Relaxed structures: amorphous Si42As22S36

A learned potential made each cell by melting and quenching, and DFT then relaxed it at 0 K.

A cell of the glass, with its volume free (22 As, 36 S and 42 Si atoms), relaxed in r2SCAN+rVV10:
100
Lattice="13.4836 0 0 0 13.4836 0 0 0 13.4836" pbc="T T T"
S 7.92 8.091 0.076
Si 11.162 0.613 0.177
As 0.245 3.694 0.222
Si 4.647 5.218 0.45
S 11.318 7.736 0.464
As 9.851 11.025 0.826
S 6.879 12.594 1.444
As 3.801 3.182 1.53
S 4.905 7.022 1.634
S 1.37 8.463 1.991
S 10.223 0.543 2.123
Si 10.889 8.253 2.478
Si 8.12 11.153 2.46
As 2.066 4.472 2.818
S 1.147 1.003 2.856
As 6.827 9.235 2.873
S 11.924 10.067 3.133
As 12.004 3.397 3.259
As 8.535 5.625 3.353
S 12.171 6.842 3.532
Si 8.814 8 3.534
Si 13.341 8.573 3.466
S 3.143 10.833 3.599
Si 4.253 7.067 3.712
Si 2.649 8.789 3.653
Si 11.437 1.186 3.796
As 13.189 12.995 3.774
As 7.058 2.197 3.894
Si 0.788 2.79 3.964
S 8.922 11.897 4.334
Si 3.681 4.957 4.451
As 4.19 0.122 4.8
As 10.364 4.585 4.869
Si 5.755 3.938 5.004
Si 6.196 9.86 5.134
Si 8.933 2.713 5.333
Si 7.115 5.852 5.295
S 1.074 8.626 5.301
Si 4.26 11.297 5.439
S 9.455 8.564 5.505
S 10.342 1.106 5.636
Si 5.577 7.646 5.567
Si 8.364 10.386 5.785
Si 6.061 1.175 5.863
S 1.316 2.461 6.035
As 0.242 12.761 6.211
Si 2.3 0.524 6.266
S 2.752 5.425 6.331
Si 0.743 10.42 6.727
S 8.247 5.582 7.093
As 7.662 13.431 7.148
As 5.444 3.028 7.183
Si 7.801 3.491 7.29
Si 4.104 6.795 7.303
As 3.025 10.548 7.485
As 11.2 7.361 7.912
S 11.247 11.386 8.004
As 6.083 11.789 8.009
Si 8.117 10.598 8.104
Si 12.352 9.618 8.229
S 3.022 0.777 8.307
S 7.593 8.576 8.579
S 5.401 5.776 8.701
S 0.963 6.36 8.724
As 2.655 7.891 9.018
S 8.555 3.072 9.218
Si 2.683 12.335 9.164
Si 7.879 1.053 9.275
S 11.421 1.081 9.474
Si 9.39 7.863 9.501
Si 12.676 7.101 9.733
Si 9.657 11.295 9.734
S 0.361 3.406 9.99
S 0.752 12.235 10.101
Si 4.321 6.661 10.288
Si 5.927 12.375 10.301
Si 9.721 0.056 10.359
S 6.084 1.019 10.463
S 8.588 6.136 10.6
As 12.879 9.289 10.578
S 3.928 11.781 10.804
Si 10.477 9.426 10.878
Si 12.676 1.912 10.987
S 11.866 5.784 11.238
S 3.366 3.32 11.405
S 5.512 8.026 11.435
As 7.396 10.972 11.403
Si 0.216 4.808 11.651
Si 0.497 0.136 11.788
Si 3.424 5.371 11.965
Si 7.153 6.788 12.053
S 1.554 6.402 12.164
As 9.094 0.811 12.513
S 2.326 0.476 12.878
As 11.604 2.778 12.919
S 6.597 4.893 12.971
Si 2.328 2.601 13.144
Si 9.801 9.005 13.099
S 12.599 12.559 13.117
Si 8.14 12.23 13.184

A cell of the glass, with its volume free (22 As, 36 S and 42 Si atoms), relaxed in r2SCAN+rVV10:
100
Lattice="13.5271 0 0 0 13.5271 0 0 0 13.5271" pbc="T T T"
Si 13.447 6.534 0.045
As 2.748 9.214 0.039
Si 12.64 10.294 0.104
As 0.538 3.035 0.257
S 5.882 6.472 0.433
As 4.999 10.173 0.558
Si 9.836 7.554 0.751
As 5.286 13.393 0.945
Si 12.139 8.192 1.019
Si 8.281 9.348 1.224
Si 12.006 0.608 1.305
S 1.61 6.177 1.327
Si 8.293 1.512 1.441
Si 5.152 2.179 1.404
Si 5.507 8.172 1.723
Si 8.795 11.578 1.666
Si 10.869 4.282 1.823
Si 11.953 11.847 1.769
S 7.002 3.161 1.928
Si 0.357 1.616 2.15
S 9.472 5.938 2.192
As 2.334 0.361 2.282
Si 7.199 13.169 2.358
As 10.342 1.977 2.463
Si 2.749 9.363 2.496
S 7.166 8.688 2.943
As 3.407 2.446 3.011
Si 0.468 6.139 3.122
S 3.957 7.661 3.079
S 10.347 11.51 3.147
S 0.119 11.636 3.086
As 12.44 7.988 3.374
Si 12.536 4.374 3.488
Si 0.637 9.574 3.517
S 3.674 11.077 3.467
S 13.451 2.513 4.025
Si 6.707 0.263 4.602
S 1.863 5.94 4.718
Si 4.789 1.698 4.803
S 5.332 3.721 5.297
As 8.528 1.627 5.391
Si 2.767 11.032 5.428
S 12.009 5 5.486
S 8.565 4.917 5.57
S 1.195 9.604 5.591
S 7.982 10.656 5.779
S 1.95 12.997 5.789
Si 0.524 5.038 6.107
S 9.761 8.021 6.051
Si 7.191 3.382 6.272
Si 3.692 0.502 6.523
Si 7.088 12.445 6.538
S 1.33 3.15 6.735
S 4.228 10.383 6.832
Si 8.467 6.55 6.882
S 6.48 7.251 7.243
Si 9.242 9.749 7.241
As 8.861 0.245 7.434
S 11.299 10.391 7.471
Si 4.924 12.301 7.488
S 12.392 0.367 7.554
S 0.543 6.086 7.927
As 6.957 3.469 8.626
Si 1.463 4.237 8.569
Si 12.014 12.057 8.607
As 3.223 1.163 8.812
S 9.116 6.262 8.899
Si 7.476 7.603 9.101
As 7.428 1.137 9.209
S 8.256 9.626 9.171
S 0.459 11.412 9.173
As 3.56 4.975 9.351
Si 11.963 1.09 9.548
Si 4.782 2.9 9.491
S 4.184 12.712 9.47
As 10.581 3.086 9.66
S 10.858 12.866 10.213
S 12.188 6.41 10.496
As 1.841 8.475 10.512
Si 0.56 3.433 10.561
S 6.103 7.03 10.608
As 0.424 1.051 10.899
Si 8.859 2.016 10.922
Si 0.371 10.206 10.974
Si 12.001 4.346 11.136
Si 0.634 6.69 11.36
As 2.237 4.867 11.5
S 11.859 9.977 11.64
Si 5.701 2.344 11.688
S 7.549 3.509 11.84
As 6.24 0.013 12.164
S 9.169 6.905 12.323
Si 7.075 7.453 12.476
As 12.315 1.616 12.694
As 7.03 9.765 12.719
Si 8.462 0.643 12.817
As 1.265 11.196 13.024
S 4.316 3.062 13.157
S 9.556 12.332 13.278
Si 12.222 4.516 13.477

A cell of the glass, with its volume free (22 As, 36 S and 42 Si atoms), relaxed in r2SCAN+rVV10:
100
Lattice="13.6595 0 0 0 13.6595 0 0 0 13.6595" pbc="T T T"
S 12.635 9.98 0.235
As 4.585 4.323 0.327
S 0.685 6.879 0.541
Si 2.752 7.466 0.71
S 4.749 0.316 0.872
S 9.47 11.145 1.223
Si 10.35 5.727 1.329
As 2.491 9.74 1.261
Si 0.288 8.787 1.468
Si 8.134 5.207 1.695
Si 11.119 9.907 1.73
S 6.326 10.834 1.849
S 12.525 1.302 1.973
Si 3.884 5.875 2.038
As 1.279 12.62 1.974
As 7.143 7.317 2.085
As 8.929 1.487 2.542
Si 3.533 13.242 2.51
Si 10.698 7.758 2.552
S 11.495 4.496 2.708
Si 8.217 10.538 2.87
S 5.759 3.135 3.016
Si 11.051 2.415 3.055
S 2.41 4.621 3.06
Si 7.863 3.485 3.207
Si 4.863 11.431 3.316
Si 0.053 0.4 3.499
Si 12.777 8.514 3.516
As 3.439 9.485 3.53
S 11.903 10.508 3.649
As 5.35 6.782 3.684
As 8.663 8.3 3.779
S 3.576 1.142 4.006
Si 5.853 4.638 4.538
Si 8.5 0.381 4.665
As 1.696 10.554 4.883
Si 1.72 1.138 5.009
As 8.459 11.656 4.962
S 12.294 13.468 5.022
S 7.864 4.341 5.195
Si 2.548 4.856 5.196
Si 6.122 12.204 5.181
S 6.469 0.68 5.272
Si 11.476 1.806 5.291
As 0.333 8.589 5.603
S 12.554 5.501 5.764
S 4.465 4.323 6.114
Si 2.077 6.975 6.073
S 9.612 1.377 6.229
Si 1.415 3.073 6.301
Si 12.742 3.472 6.504
S 1.589 13.328 6.62
As 4.168 8.012 6.689
Si 3.166 10.154 6.73
As 5.034 11.528 7.2
As 9.868 6.869 7.677
Si 3.447 13.201 7.714
Si 11.915 5.913 7.807
As 4.547 1.557 8.067
S 10.105 11.136 8.263
Si 1.723 6.619 8.359
Si 2.394 2.593 8.472
S 11.989 3.832 8.457
As 1.833 10.092 8.708
As 7.729 3.259 8.801
S 13.404 6.952 9.058
As 3.401 8.206 9.119
S 13.021 12.211 9.061
S 7.388 13.136 9.06
S 10.69 0.977 9.376
Si 2.74 4.745 9.392
Si 8.448 1.248 9.554
Si 10.991 12.502 9.607
Si 2.715 12.14 9.675
As 0.572 1.894 9.9
Si 9.732 7.417 9.885
As 5.712 0.662 10.126
S 4.749 5.124 10.144
S 8.114 8.917 10.086
Si 9.852 10.11 10.154
Si 0.742 13.222 10.344
S 11.286 8.68 10.724
Si 8.663 3.573 10.884
As 4.549 12.259 11.188
S 1.764 4.831 11.439
S 10.186 11.807 11.442
As 9.746 1.54 11.55
Si 9.282 5.757 11.552
S 3.847 2.074 11.744
Si 1.805 2.635 11.738
Si 3.87 5.531 12.057
S 7.347 6.443 12.236
S 13.613 12.851 12.306
S 3.68 7.605 12.417
S 7.348 2.892 12.544
Si 3.572 0.153 12.743
S 10.985 5.712 12.942
Si 6.894 4.746 13.474
Si 1.351 0.195 13.571
S 0.964 2.336 13.646

A cell of the glass, with its volume free (22 As, 36 S and 42 Si atoms), relaxed in r2SCAN+rVV10:
100
Lattice="13.6512 0 0 0 13.6512 0 0 0 13.6512" pbc="T T T"
S 7.865 11.977 0.117
As 0.526 0.157 0.183
S 7.947 8.389 0.528
S 4.9 10.245 0.84
S 3.925 1.451 0.938
Si 1.869 1.901 0.985
S 3.802 4.99 0.975
Si 1.759 4.718 1.437
S 6.795 3.299 1.458
S 11.66 4.808 1.452
S 1.007 6.691 1.549
Si 4.734 3.243 1.83
Si 12.625 3.009 2.16
S 11.584 8.052 2.176
As 13.134 9.779 2.401
S 11.655 11.469 2.397
Si 12.752 6.321 2.451
Si 4.876 11.08 2.811
S 2.774 11.61 2.789
S 6.092 12.815 2.909
As 1.212 3.054 3.035
S 11.361 1.88 3.408
Si 6.815 3.715 3.628
S 7.375 5.805 3.625
S 4.671 3.332 3.931
As 9.112 9.279 3.974
Si 10.515 11.209 4.217
S 9.276 12.967 4.22
S 5.283 9.58 4.282
S 13.043 5.714 4.476
Si 7.26 12.363 4.664
Si 13.351 9.463 4.825
Si 2.166 11.552 4.856
As 7.794 2.309 5.099
Si 7.213 10.108 5.144
As 0.151 12.846 5.086
Si 8.473 5.872 5.449
S 1.759 9.504 5.436
Si 11.344 2.625 5.475
Si 12.3 7.465 5.503
Si 9.951 7.717 5.536
Si 9.331 3.748 6.006
As 12.177 11.158 5.961
Si 3.769 12.605 6.287
S 13.242 3.065 6.413
As 6.019 13.495 6.36
S 10.95 0.768 6.546
As 2.82 1.031 7.061
As 5.448 7.914 7.346
Si 0.802 13.514 7.311
Si 7.384 6.479 7.498
S 13.019 7.222 7.514
Si 6.865 9.841 7.463
Si 12.704 1.369 7.629
Si 9.423 7.78 7.805
S 3.888 11.099 7.791
S 6.048 2.878 8.099
As 5.978 11.877 8.264
Si 9.321 3.735 8.396
Si 11.287 6.749 8.704
S 1 11.86 8.688
As 8.528 13.503 8.709
Si 7.181 4.587 8.908
Si 8.685 9.67 8.922
S 11.121 4.68 9.143
S 2.338 8.507 9.208
Si 3.287 0.79 9.404
Si 4.218 7.467 9.374
Si 9.756 1.726 9.536
S 3.853 5.36 9.476
As 11.766 11.512 9.5
As 12.09 1.864 9.833
Si 5.498 1.774 9.872
Si 9.457 11.661 9.916
As 2.576 12.277 10.289
S 1.763 1.914 10.488
As 7.765 8.343 10.624
As 7.132 0.204 10.736
Si 5.609 4.889 10.651
Si 11.917 7.509 10.812
Si 12.285 13.414 10.853
Si 1.52 8.233 11.17
Si 12.162 9.84 11.167
S 0.157 6.579 11.265
Si 0.968 0.089 11.417
As 6.04 9.913 11.368
S 5.214 3.029 11.599
Si 4.841 7.89 11.566
As 8.863 1.804 11.736
S 0.548 10.032 11.839
S 10.472 6.687 12.221
S 5.949 6.197 12.305
Si 9.449 11.816 12.308
Si 9.274 8.448 12.469
As 10.631 0.2 12.627
S 2.998 7.917 12.665
As 10.826 10.1 13.083
S 1.149 3.546 13.288
As 12.715 2.147 13.531
Si 6.821 10.12 13.575

A cell of the glass, with its volume free (22 As, 36 S and 42 Si atoms), relaxed in r2SCAN+rVV10:
100
Lattice="13.6548 0 0 0 13.6548 0 0 0 13.6548" pbc="T T T"
Si 12.854 2.261 0.136
As 4.129 13.277 0.123
S 11.466 0.687 0.242
As 12.237 4.499 0.226
Si 7.393 9.477 0.167
Si 4.752 8.48 0.64
As 7.967 0.728 0.685
As 6.163 4.419 0.733
S 8.761 10.921 0.875
Si 4.426 1.543 1.466
Si 5.132 11.664 1.513
S 2.969 8.89 1.616
As 2.574 5 1.655
S 6.579 8.246 1.728
Si 7.422 12.362 1.841
Si 6.624 2.306 1.851
S 13.06 6.776 1.989
S 0.988 12.808 2.192
S 0.031 2.301 2.338
S 9.798 5.332 2.767
Si 3.711 10.414 3.037
Si 11.845 5.619 3.284
As 13.143 10.047 3.281
Si 1.214 0.773 3.523
Si 3.422 1.443 3.535
Si 1.494 11.185 3.567
Si 13.493 7.882 3.78
Si 12.739 3.542 3.855
Si 2.066 5.016 3.933
S 8.116 12.47 3.865
S 6.799 6.064 4.058
Si 6.788 2.406 4.218
S 11.336 2.056 4.409
S 1.833 7.256 4.474
As 4.36 13.102 4.528
Si 8.721 5.393 4.63
As 4.707 8.94 4.641
Si 6.662 0.124 4.759
Si 4.546 2.924 4.939
S 3.946 4.982 4.93
S 12.133 6.796 5.039
S 0.736 3.85 5.183
S 0.68 0.489 5.574
As 6.832 9.608 5.691
Si 1.079 12.014 5.714
Si 7.157 7.296 5.792
As 8.157 3.461 5.872
S 9.247 6.851 6.071
Si 10.265 2.444 6.21
As 12.614 11.076 6.248
Si 1.809 7.998 6.64
Si 4.653 0.23 6.785
Si 3.762 9.346 6.788
S 6.759 13.454 6.88
S 4.215 2.31 6.982
S 10.264 0.543 7.185
S 5.915 6.567 7.363
Si -0.001 9.291 7.4
Si 2.606 11.318 7.402
S 11.175 3.574 7.809
S 1.875 6.279 7.902
Si 5.818 8.636 7.942
As 12.085 7.709 8.192
S 3.657 12.925 8.392
S 7.931 9.282 8.531
As 13.109 12.157 8.584
Si 10.545 1.82 8.904
As 1.189 10.461 9.132
Si 0.266 6.696 9.292
S 9.591 11.982 9.396
S 9.075 6.105 9.473
As 8.371 1.904 9.795
Si 9 8.213 10.026
S 4.81 8.493 9.956
Si 11.511 11.157 10.007
Si 11.304 8.786 10.149
As 13.546 4.514 10.169
S 12.033 1.364 10.407
S 5.884 5.171 10.627
Si 8.926 13.44 10.828
Si 9.674 5.276 11.332
Si 5.766 7.186 11.335
As 1.015 7.779 11.318
S 7.109 12.501 11.484
As 5.191 2.067 11.551
As 1.752 5.393 11.569
Si 11.975 5.445 11.668
Si 11.057 0.067 11.855
As 8.911 3.107 11.89
S 11.985 11.808 11.994
Si 6.657 3.8 12.131
As 12.334 7.805 12.145
Si 7.872 7.97 12.064
Si 6.2 0.343 12.777
S 1.085 2.287 12.875
S 4.29 6.982 12.911
S 8.922 6.38 13.063
S 5.422 10.358 13.287
As 4.019 3.339 13.629
Si 1.007 4.436 13.629

A cell of the glass, with its volume free (22 As, 36 S and 42 Si atoms), relaxed in r2SCAN+rVV10:
100
Lattice="13.7252 0 0 0 13.7252 0 0 0 13.7252" pbc="T T T"
As 10.531 3.593 0.317
As 13.23 10.74 0.337
S 3.36 11.877 0.41
Si 5.096 10.625 0.604
As 5.049 2.678 0.932
S 8.311 3.724 0.892
As 12.814 6.458 0.907
As 10.876 10.021 0.925
As 2.777 1.751 1.036
S 12.971 0.482 2.058
As 10.877 5.409 2.051
S 1.653 8.541 2.277
Si 2.722 12.103 2.431
Si 5.926 1.055 2.457
S 5.739 10.002 2.504
As 7.738 13.127 2.543
Si 13.419 7.794 2.793
S 2.264 2.979 2.889
S 10.108 1.872 3.122
Si 11.576 9.172 3.079
Si 0.885 13.364 3.166
Si 4.388 13.326 3.519
Si 11.615 0.449 3.717
Si 2.131 10.134 3.654
Si 6.101 11.786 3.704
As 12.246 4.312 3.842
S 10.539 12.342 3.797
S 6.731 2.448 3.927
Si 8.351 1.096 4.111
S 10.109 7.919 4.116
Si 1.85 1.419 4.347
Si 0.415 11.51 4.539
Si 13.387 6.327 4.626
Si 11.896 10.897 4.592
S 1.658 5.567 4.724
S 4.486 7.389 5.109
Si 3.663 9.362 5.35
As 3.881 0.876 5.415
As 10.478 4.413 5.63
Si 5.67 10.633 5.689
S 7.36 9.285 5.811
Si 12.418 1.035 5.877
As 0.537 2.546 5.977
S 8.756 0.838 6.19
Si 3.068 6.19 6.199
Si 10.74 8.272 6.169
Si 10.444 2.178 6.53
S 11.132 10.351 6.512
S 3.931 4.287 6.62
Si 1.012 11.958 6.718
As 12.777 7.187 6.779
S 7.068 5.635 6.978
Si 3.135 13.023 6.987
As 12.377 4.781 7.144
Si 7.379 7.749 7.335
Si 2.763 9.299 7.541
As 5.341 12.129 7.525
As 12.935 13.222 7.659
S 9.496 7.626 7.789
S 0.813 10.106 7.784
Si 0.741 1.3 8.051
Si 5.341 4.961 8.091
As 2.376 7.097 8.302
S 9.984 2.497 8.634
S 2.666 0.555 8.686
Si 4.521 10.267 8.715
S 5.815 3.131 9.144
Si 5.948 8.433 9.085
Si 11.586 3.825 9.172
Si 4.46 6.642 9.505
Si 13.554 2.684 9.783
As 1.435 4.47 9.89
S 11.402 5.472 10.555
S 13.464 11.247 10.632
S 7.225 9.096 10.681
S 4.08 10.906 10.692
As 2.536 2.564 11.012
Si 4.734 3.332 10.998
S 8.519 4.166 11.129
S 1.453 8.297 11.453
S 11.699 8.5 11.526
Si 4.441 5.541 11.693
Si 5.707 10.054 11.797
Si 13.385 1.524 11.868
As 0.693 6.104 11.86
Si 13.488 9.543 11.921
S 11.615 0.293 12.119
Si 10.074 5.104 12.214
S 1.085 0.009 12.384
Si 13.084 12.454 12.355
As 6.009 1.983 12.468
Si 7.225 3.98 12.798
S 6.143 5.845 12.986
S 9.38 6.949 13.105
S 6.592 11.516 13.082
Si 2.012 3.374 13.163
S 13.564 3.203 13.251
As 2.643 5.683 13.319
S 4.759 8.823 13.268
Si 11.239 7.939 13.53
